Relaxed structures from a DFT study of interstitial Cu at the 90° Shockley partial in Si (Fd-3m)

They can include metastable forms and reference structures, such as a clean host or a free molecule. Learned potentials proposed many of the starting structures, and made any amorphous part.

The defect in the dipole's cell (CuSi576, charge -1), relaxed in r2SCAN:
577
Lattice="18.8433 -18.9121 -0.0004 21.0148 18.9121 -0.0003 0 0 15.3992" pbc="T T T"
Si 16.5 -15.401 0.049
Si 16.423 -13.031 0.027
Si 23.078 -12.995 0.041
Si 18.642 -12.23 0.027
Si 25.25 -12.158 0.039
Si 11.923 -9.863 0.019
Si 7.476 -6.654 0.045
Si 9.707 -5.79 0.041
Si 32.929 6.648 0.035
Si 26.252 9.061 0.003
Si 15.201 9.821 -0.001
Si 21.788 9.845 -0.002
Si 28.491 9.861 0.03
Si 21.759 12.204 0.031
Si 17.35 12.98 0.037
Si 23.973 12.996 0.04
Si 21.002 -16.157 0.085
Si 9.7 -3.373 0.062
Si 31.767 -2.851 0.13
Si 5.072 -2.748 0.097
Si 37.889 -0.432 0.082
Si 35.519 0.32 0.054
Si 35.256 2.703 0.057
Si 8.646 2.899 0.126
Si 30.623 3.436 0.114
Si 4.335 3.565 0.093
Si 30.68 5.826 0.064
Si 15.176 12.151 0.054
Si 17.273 15.33 0.09
Si 23.877 15.355 0.076
Si 19.445 16.141 0.069
Si 4.741 -0.393 0.247
Si 2.484 0.398 0.167
Si 9.095 0.621 0.525
Si 31.171 -0.594 0.557
Si 11.363 0.628 1.423
Si 28.95 -0.644 1.547
Si 15.744 -0.401 1.699
Si 19.889 -3.553 1.843
Si 26.394 -3.613 1.843
Si 13.15 -3.479 1.823
Si 28.598 -2.928 1.838
Si 15.45 -2.747 1.824
Si 22.119 -2.745 1.844
Si 22.351 -0.393 1.809
Si 18.005 0.387 1.768
Si 24.578 0.418 1.795
Si 18.282 2.736 1.826
Si 11.773 2.911 1.786
Si 20.517 3.542 1.843
Si 13.988 3.596 1.808
Si 14.049 5.935 1.85
Si 15.305 -12.224 1.949
Si 15.286 -9.852 1.919
Si 21.932 -9.859 1.919
Si 28.516 -9.794 1.876
Si 17.516 -9.067 1.913
Si 24.127 -9.051 1.915
Si 10.81 -9.031 1.949
Si 30.731 -6.783 1.88
Si 17.552 -6.704 1.877
Si 24.145 -6.71 1.881
Si 13.085 -5.861 1.875
Si 19.783 -5.911 1.875
Si 26.347 -5.944 1.867
Si 24.932 2.758 1.863
Si 27.219 3.516 1.887
Si 20.629 5.901 1.875
Si 27.315 5.887 1.909
Si 16.258 6.694 1.875
Si 22.861 6.696 1.887
Si 9.682 6.802 1.866
Si 16.282 9.036 1.917
Si 22.899 9.058 1.919
Si 11.9 9.813 1.878
Si 18.48 9.84 1.919
Si 25.129 9.849 1.932
Si 17.666 -16.165 1.979
Si 19.867 -15.366 1.995
Si 13.079 -13.024 1.964
Si 19.768 -13.01 1.957
Si 21.967 -12.212 1.958
Si 10.829 -6.626 1.953
Si 32.908 -5.973 1.968
Si 6.322 -5.886 1.975
Si 32.843 -3.637 2.038
Si 6.252 -3.514 2.008
Si 34.98 -2.772 2.003
Si 8.472 -2.649 2.022
Si 38.964 0.387 2.017
Si 31.929 2.671 2.008
Si 5.438 2.768 2.027
Si 34.149 3.519 1.989
Si 7.565 3.663 2.038
Si 7.504 5.994 1.97
Si 29.573 6.651 1.978
Si 29.6 9.046 1.964
Si 18.447 12.192 1.955
Si 25.111 12.218 1.96
Si 20.642 12.994 1.96
Si 20.544 15.348 1.995
Si 22.735 16.15 2.003
Si 1.378 -0.407 2.062
Si 34.56 -0.429 2.085
Si 5.816 0.422 2.19
Si 32.293 0.344 2.344
Si 8.093 -0.311 2.382
Si 12.376 -0.306 3.421
Si 27.998 0.312 3.521
Si 14.669 0.402 3.599
Si 12.029 -2.649 3.739
Si 19.06 -0.407 3.714
Si 25.715 -0.397 3.656
Si 21.303 0.405 3.737
Si 14.992 2.748 3.727
Si 10.771 3.761 3.737
Si 18.63 -9.851 3.844
Si 25.22 -9.826 3.845
Si 14.164 -9.058 3.841
Si 20.844 -9.057 3.84
Si 27.417 -9.049 3.805
Si 14.195 -6.676 3.806
Si 20.876 -6.698 3.806
Si 27.419 -6.729 3.795
Si 29.639 -6.049 3.798
Si 16.448 -5.911 3.798
Si 23.089 -5.893 3.804
Si 29.641 -3.744 3.777
Si 16.548 -3.547 3.758
Si 23.189 -3.537 3.773
Si 18.807 -2.759 3.765
Si 25.407 -2.745 3.761
Si 28.371 2.657 3.774
Si 21.591 2.755 3.774
Si 17.216 3.53 3.754
Si 23.846 3.554 3.79
Si 17.322 5.885 3.794
Si 23.96 5.915 3.816
Si 10.776 6.066 3.78
Si 12.995 6.743 3.781
Si 19.537 6.688 3.804
Si 26.211 6.692 3.834
Si 19.574 9.045 3.837
Si 12.998 9.063 3.804
Si 15.196 9.837 3.84
Si 21.788 9.844 3.847
Si 20.999 -16.156 3.926
Si 16.543 -15.362 3.906
Si 16.446 -13.001 3.879
Si 23.076 -12.996 3.889
Si 18.661 -12.212 3.879
Si 25.249 -12.159 3.888
Si 11.923 -9.856 3.874
Si 7.476 -6.65 3.898
Si 9.709 -5.789 3.891
Si 9.701 -3.373 3.911
Si 5.075 -2.746 3.941
Si 35.34 2.753 3.915
Si 30.709 3.376 3.919
Si 4.333 3.564 3.939
Si 30.706 5.796 3.898
Si 32.937 6.658 3.887
Si 26.25 9.068 3.859
Si 28.49 9.866 3.887
Si 15.164 12.174 3.885
Si 21.761 12.203 3.877
Si 17.342 12.995 3.878
Si 23.973 12.999 3.886
Si 17.245 15.348 3.918
Si 23.881 15.358 3.919
Si 19.422 16.155 3.92
Si 31.77 -2.873 3.985
Si 37.932 -0.401 3.971
Si 2.482 0.4 3.984
Si 35.663 0.392 3.982
Si 8.645 2.9 3.976
Si 4.74 -0.391 4.08
Si 31.31 -0.593 4.383
Si 9.096 0.622 4.373
Si 11.361 0.629 5.275
Si 29.06 -0.605 5.356
Si 15.736 -0.401 5.555
Si 22.408 -0.391 5.645
Si 17.994 0.389 5.63
Si 24.67 0.402 5.609
Si 11.773 2.912 5.637
Si 28.518 -9.793 5.728
Si 30.737 -6.781 5.732
Si 17.557 -6.698 5.729
Si 24.163 -6.693 5.733
Si 13.085 -5.86 5.727
Si 19.789 -5.906 5.728
Si 26.368 -5.92 5.718
Si 26.432 -3.582 5.69
Si 13.149 -3.479 5.675
Si 19.897 -3.547 5.696
Si 28.647 -2.891 5.681
Si 15.447 -2.747 5.676
Si 22.132 -2.74 5.697
Si 18.275 2.737 5.68
Si 24.964 2.751 5.699
Si 20.509 3.544 5.698
Si 27.264 3.487 5.708
Si 13.987 3.598 5.661
Si 14.047 5.939 5.704
Si 20.626 5.901 5.727
Si 27.331 5.866 5.746
Si 16.256 6.698 5.72
Si 22.855 6.7 5.741
Si 9.682 6.802 5.717
Si 11.902 9.815 5.73
Si 17.696 -16.145 5.837
Si 19.892 -15.35 5.846
Si 13.085 -13.02 5.814
Si 19.784 -12.995 5.809
Si 15.314 -12.217 5.802
Si 21.981 -12.2 5.809
Si 15.29 -9.846 5.772
Si 21.944 -9.846 5.771
Si 17.522 -9.061 5.765
Si 10.812 -9.028 5.802
Si 24.14 -9.037 5.766
Si 10.827 -6.623 5.805
Si 32.918 -5.978 5.821
Si 6.319 -5.878 5.824
Si 34.173 3.52 5.839
Si 7.504 5.995 5.82
Si 29.592 6.627 5.815
Si 16.281 9.041 5.756
Si 29.607 9.034 5.809
Si 22.897 9.062 5.77
Si 18.48 9.844 5.762
Si 25.125 9.855 5.783
Si 18.45 12.197 5.791
Si 25.109 12.224 5.809
Si 20.647 12.995 5.802
Si 20.551 15.351 5.831
Si 22.745 16.15 5.846
Si 32.861 -3.645 5.89
Si 6.251 -3.508 5.856
Si 34.997 -2.766 5.853
Si 8.472 -2.646 5.869
Si 1.438 -0.4 5.905
Si 39.054 0.41 5.865
Si 31.954 2.65 5.876
Si 5.436 2.769 5.875
Si 7.564 3.663 5.888
Si 34.627 -0.417 5.95
Si 5.813 0.422 6.03
Si 8.09 -0.309 6.228
Si 32.348 0.313 6.249
Si 12.371 -0.306 7.272
Si 28.073 0.321 7.363
Si 25.772 -0.393 7.506
Si 14.662 0.402 7.452
Si 27.43 -6.717 7.647
Si 29.65 -6.033 7.65
Si 16.451 -5.907 7.649
Si 29.662 -3.726 7.629
Si 16.551 -3.544 7.609
Si 23.21 -3.528 7.625
Si 18.812 -2.756 7.616
Si 25.435 -2.735 7.612
Si 12.025 -2.649 7.59
Si 19.084 -0.405 7.558
Si 21.342 0.402 7.576
Si 14.991 2.747 7.578
Si 28.399 2.667 7.623
Si 21.6 2.753 7.616
Si 17.212 3.535 7.606
Si 23.858 3.545 7.624
Si 10.771 3.762 7.588
Si 17.319 5.892 7.643
Si 10.776 6.068 7.631
Si 12.993 6.751 7.635
Si 16.459 -12.988 7.732
Si 23.082 -12.989 7.742
Si 18.673 -12.201 7.73
Si 25.254 -12.153 7.74
Si 11.928 -9.851 7.725
Si 18.639 -9.842 7.696
Si 25.226 -9.818 7.697
Si 14.168 -9.054 7.694
Si 20.854 -9.048 7.692
Si 27.423 -9.039 7.656
Si 14.197 -6.673 7.657
Si 20.887 -6.691 7.658
Si 7.475 -6.648 7.742
Si 23.102 -5.884 7.656
Si 9.707 -5.786 7.741
Si 23.965 5.908 7.658
Si 19.535 6.69 7.652
Si 26.216 6.682 7.669
Si 32.949 6.662 7.739
Si 19.573 9.046 7.682
Si 12.997 9.075 7.662
Si 26.252 9.062 7.7
Si 15.203 9.826 7.687
Si 21.786 9.847 7.696
Si 28.489 9.869 7.725
Si 15.183 12.156 7.728
Si 21.761 12.206 7.724
Si 17.358 12.985 7.721
Si 23.974 13 7.737
Si 21.008 -16.151 7.781
Si 16.565 -15.346 7.761
Si 9.697 -3.371 7.761
Si 31.802 -2.886 7.846
Si 5.076 -2.745 7.792
Si 38.025 -0.396 7.794
Si 2.507 0.406 7.841
Si 35.8 0.417 7.772
Si 35.372 2.762 7.762
Si 8.645 2.901 7.826
Si 30.739 3.374 7.776
Si 4.34 3.57 7.791
Si 30.718 5.795 7.751
Si 17.276 15.336 7.753
Si 23.882 15.358 7.769
Si 19.448 16.152 7.759
Si 4.756 -0.388 7.932
Si 9.092 0.622 8.222
Si 31.4 -0.609 8.305
Si 11.357 0.628 9.126
Si 29.13 -0.585 9.223
Si 15.742 -0.401 9.4
Si 26.456 -3.567 9.546
Si 13.148 -3.478 9.524
Si 19.905 -3.543 9.544
Si 28.673 -2.859 9.533
Si 15.448 -2.746 9.526
Si 22.143 -2.735 9.545
Si 22.434 -0.388 9.494
Si 18.002 0.389 9.469
Si 24.708 0.401 9.462
Si 18.281 2.739 9.526
Si 24.964 2.752 9.542
Si 11.772 2.91 9.486
Si 20.516 3.545 9.543
Si 27.252 3.495 9.541
Si 13.986 3.597 9.51
Si 15.295 -9.84 9.624
Si 21.949 -9.841 9.623
Si 28.522 -9.783 9.58
Si 17.525 -9.057 9.616
Si 24.146 -9.028 9.618
Si 17.56 -6.695 9.58
Si 24.174 -6.684 9.586
Si 30.741 -6.747 9.596
Si 13.085 -5.859 9.578
Si 19.793 -5.902 9.578
Si 26.382 -5.906 9.57
Si 14.049 5.936 9.551
Si 20.627 5.903 9.574
Si 27.328 5.873 9.588
Si 16.256 6.699 9.573
Si 22.86 6.697 9.586
Si 29.581 6.654 9.645
Si 9.685 6.81 9.569
Si 16.282 9.042 9.611
Si 29.601 9.049 9.648
Si 22.898 9.059 9.617
Si 11.9 9.84 9.588
Si 18.484 9.835 9.61
Si 25.128 9.849 9.629
Si 18.458 12.183 9.637
Si 17.697 -16.146 9.697
Si 19.893 -15.348 9.702
Si 13.1 -13.013 9.665
Si 19.785 -12.993 9.663
Si 15.324 -12.21 9.655
Si 21.983 -12.195 9.661
Si 10.811 -9.025 9.65
Si 10.827 -6.62 9.653
Si 32.943 -6 9.662
Si 6.32 -5.883 9.674
Si 32.916 -3.678 9.727
Si 6.25 -3.511 9.707
Si 35.041 -2.774 9.679
Si 8.47 -2.647 9.721
Si 34.818 -0.403 9.701
Si 39.083 0.413 9.721
Si 31.992 2.666 9.737
Si 5.439 2.772 9.728
Si 34.201 3.529 9.691
Si 7.566 3.667 9.739
Si 7.507 6 9.671
Si 25.109 12.22 9.658
Si 20.651 12.993 9.653
Si 20.557 15.348 9.683
Si 22.749 16.15 9.699
Si 1.457 -0.398 9.758
Si 5.812 0.424 9.89
Si 32.609 0.36 10.034
Si 8.09 -0.309 10.081
Si 12.374 -0.306 11.12
Si 28.133 0.338 11.246
Si 14.666 0.402 11.298
Si 12.026 -2.648 11.44
Si 19.079 -0.406 11.399
Si 25.814 -0.392 11.365
Si 21.332 0.404 11.408
Si 14.993 2.746 11.426
Si 10.77 3.76 11.437
Si 18.634 -9.849 11.547
Si 25.239 -9.802 11.547
Si 14.164 -9.057 11.546
Si 20.849 -9.051 11.542
Si 27.438 -9.009 11.507
Si 14.197 -6.676 11.507
Si 20.885 -6.693 11.507
Si 27.46 -6.676 11.501
Si 16.449 -5.909 11.499
Si 23.1 -5.883 11.504
Si 29.676 -5.935 11.512
Si 29.711 -3.592 11.509
Si 16.55 -3.547 11.457
Si 23.214 -3.527 11.474
Si 18.809 -2.757 11.461
Si 25.441 -2.731 11.465
Si 28.371 2.689 11.457
Si 21.604 2.755 11.464
Si 17.216 3.534 11.454
Si 23.862 3.547 11.473
Si 17.321 5.89 11.492
Si 23.966 5.909 11.507
Si 10.777 6.066 11.479
Si 12.995 6.744 11.48
Si 19.537 6.691 11.503
Si 26.218 6.681 11.52
Si 19.574 9.049 11.537
Si 13 9.066 11.504
Si 15.201 9.829 11.544
Si 21.789 9.843 11.545
Si 21.008 -16.151 11.635
Si 16.55 -15.362 11.622
Si 16.448 -13.002 11.588
Si 23.086 -12.984 11.592
Si 18.663 -12.209 11.584
Si 25.26 -12.141 11.589
Si 11.925 -9.852 11.574
Si 7.475 -6.652 11.595
Si 9.707 -5.788 11.591
Si 9.698 -3.372 11.612
Si 5.074 -2.747 11.645
Si 35.852 0.39 11.62
Si 35.357 2.725 11.623
Si 30.673 3.44 11.57
Si 4.341 3.573 11.642
Si 30.702 5.838 11.568
Si 32.936 6.668 11.575
Si 26.252 9.06 11.551
Si 28.49 9.864 11.578
Si 15.178 12.162 11.595
Si 21.762 12.201 11.575
Si 17.364 12.965 11.565
Si 23.974 12.997 11.588
Si 17.285 15.305 11.591
Si 23.88 15.357 11.623
Si 19.451 16.143 11.615
Si 31.916 -2.867 11.678
Si 38.06 -0.404 11.651
Si 2.493 0.404 11.712
Si 8.644 2.899 11.676
Si 4.748 -0.391 11.791
Si 9.091 0.62 12.075
Si 32.433 -0.625 12.181
Si 11.359 0.627 12.974
Si 15.743 -0.4 13.247
Si 34.604 -0.571 13.337
Si 28.895 -0.458 13.306
Si 22.407 -0.394 13.325
Si 18.003 0.39 13.316
Si 24.666 0.403 13.286
Si 11.773 2.91 13.336
Si 28.517 -9.793 13.426
Si 30.732 -6.776 13.428
Si 17.551 -6.71 13.428
Si 24.169 -6.684 13.433
Si 13.084 -5.859 13.426
Si 19.781 -5.912 13.425
Si 26.375 -5.897 13.42
Si 19.895 -3.553 13.389
Si 26.459 -3.555 13.401
Si 13.15 -3.478 13.373
Si 28.669 -2.803 13.429
Si 15.448 -2.746 13.374
Si 22.128 -2.742 13.388
Si 18.282 2.738 13.375
Si 24.961 2.748 13.393
Si 20.517 3.544 13.391
Si 27.254 3.494 13.404
Si 13.988 3.595 13.358
Si 14.049 5.935 13.4
Si 20.629 5.903 13.425
Si 27.329 5.87 13.443
Si 16.258 6.697 13.423
Si 22.861 6.698 13.436
Si 9.682 6.803 13.415
Si 11.897 9.818 13.424
Si 17.691 -16.16 13.549
Si 13.036 -13.072 13.501
Si 19.78 -13.001 13.512
Si 15.276 -12.254 13.503
Si 21.978 -12.2 13.51
Si 15.274 -9.874 13.473
Si 21.945 -9.845 13.47
Si 17.507 -9.076 13.464
Si 10.81 -9.027 13.5
Si 24.141 -9.029 13.466
Si 10.827 -6.624 13.504
Si 32.921 -6.013 13.54
Si 6.32 -5.884 13.525
Si 35.046 -2.871 13.537
Si 34.06 3.419 13.512
Si 7.504 5.995 13.519
Si 29.584 6.638 13.505
Si 16.283 9.04 13.464
Si 29.604 9.04 13.503
Si 22.899 9.06 13.468
Si 18.481 9.842 13.467
Si 25.129 9.849 13.48
Si 18.45 12.195 13.501
Si 25.109 12.219 13.51
Si 20.649 12.987 13.506
Si 20.552 15.338 13.539
Si 19.885 -15.356 13.553
Si 32.885 -3.692 13.618
Si 6.249 -3.512 13.56
Si 8.47 -2.648 13.573
Si 1.427 -0.404 13.631
Si 39.04 0.396 13.61
Si 31.695 2.665 13.581
Si 5.436 2.768 13.579
Si 7.564 3.663 13.588
Si 22.742 16.147 13.555
Si 5.808 0.421 13.745
Si 31.068 0.359 13.784
Si 8.088 -0.31 13.934
Cu 33.372 1.152 14.54
Si 12.376 -0.307 14.969
Si 14.669 0.402 15.147
Si 19.079 -0.407 15.247
Si 27.808 0.365 15.197
Si 27.419 -6.725 15.344
Si 29.638 -6.044 15.346
Si 16.447 -5.911 15.346
Si 29.647 -3.738 15.341
Si 16.55 -3.548 15.304
Si 23.182 -3.545 15.32
Si 18.809 -2.758 15.309
Si 25.395 -2.749 15.314
Si 12.027 -2.649 15.289
Si 25.598 -0.395 15.264
Si 21.33 0.402 15.258
Si 14.995 2.746 15.275
Si 21.602 2.753 15.313
Si 17.218 3.533 15.304
Si 23.859 3.547 15.323
Si 10.771 3.761 15.286
Si 17.323 5.889 15.343
Si 10.776 6.066 15.328
Si 12.994 6.745 15.328
Si 18.62 -9.866 15.392
Si 25.221 -9.824 15.394
Si 14.159 -9.061 15.391
Si 20.836 -9.065 15.388
Si 27.417 -9.045 15.353
Si 14.195 -6.679 15.354
Si 20.871 -6.706 15.354
Si 23.082 -5.898 15.351
Si 28.311 2.692 15.366
Si 23.966 5.909 15.357
Si 19.538 6.691 15.353
Si 26.217 6.682 15.372
Si 19.573 9.048 15.388
Si 12.997 9.066 15.351
